Relaxed surfaces of ScHfN2 (P4/nmm)

Miller indices refer to the conventional cell with roughly a = 3.2 Å, c = 9.0 Å. A slab's termination, or an adsorbate's site, needn't be the most stable one. Unless it was free, the lattice is the bulk crystal's, which may come from another functional.

A (001) slab (2 Hf, 4 N and 2 Sc atoms), relaxed in RPBE:
8
Lattice="3.2207 0 0 0 3.2207 0 0 0 21.8234" pbc="T T F"
N 0.805 0.805 7.464
Hf 2.416 2.416 7.643
N 2.416 2.416 9.721
Sc 0.805 0.805 9.844
Sc 2.416 2.416 11.98
N 0.805 0.805 12.103
Hf 0.805 0.805 14.181
N 2.416 2.416 14.36

A (001) slab with CO added as an adsorbate (1 C, 8 Hf, 16 N, 1 O and 8 Sc atoms), relaxed in RPBE with the first 16 atoms held:
34
Lattice="6.4415 0 0 0 6.4415 0 0 0 21.8234" pbc="T T F"
N 0.805 0.805 6.214
N 4.026 0.805 6.214
N 0.805 4.026 6.214
N 4.026 4.026 6.214
Hf 2.416 2.416 6.393
Hf 5.636 2.416 6.393
Hf 2.416 5.636 6.393
Hf 5.636 5.636 6.393
N 2.416 2.416 8.471
N 5.636 2.416 8.471
N 2.416 5.636 8.471
N 5.636 5.636 8.471
Sc 0.805 0.805 8.594
Sc 4.026 0.805 8.594
Sc 0.805 4.026 8.594
Sc 4.026 4.026 8.594
Sc 2.396 2.397 10.745
Sc 5.655 2.397 10.746
Sc 2.396 5.655 10.746
Sc 5.655 5.655 10.746
N 0.805 0.806 10.826
N 4.026 4.026 10.832
N 4.026 0.805 10.859
N 0.805 4.026 10.859
Hf 4.025 0.805 12.938
Hf 0.806 4.026 12.938
Hf 4.026 4.026 12.906
Hf 0.806 0.805 13.04
N 2.434 2.435 13.075
N 5.618 2.434 13.076
N 2.435 5.617 13.074
N 5.617 5.617 13.075
C 0.81 0.786 15.397
O 0.815 0.766 16.557
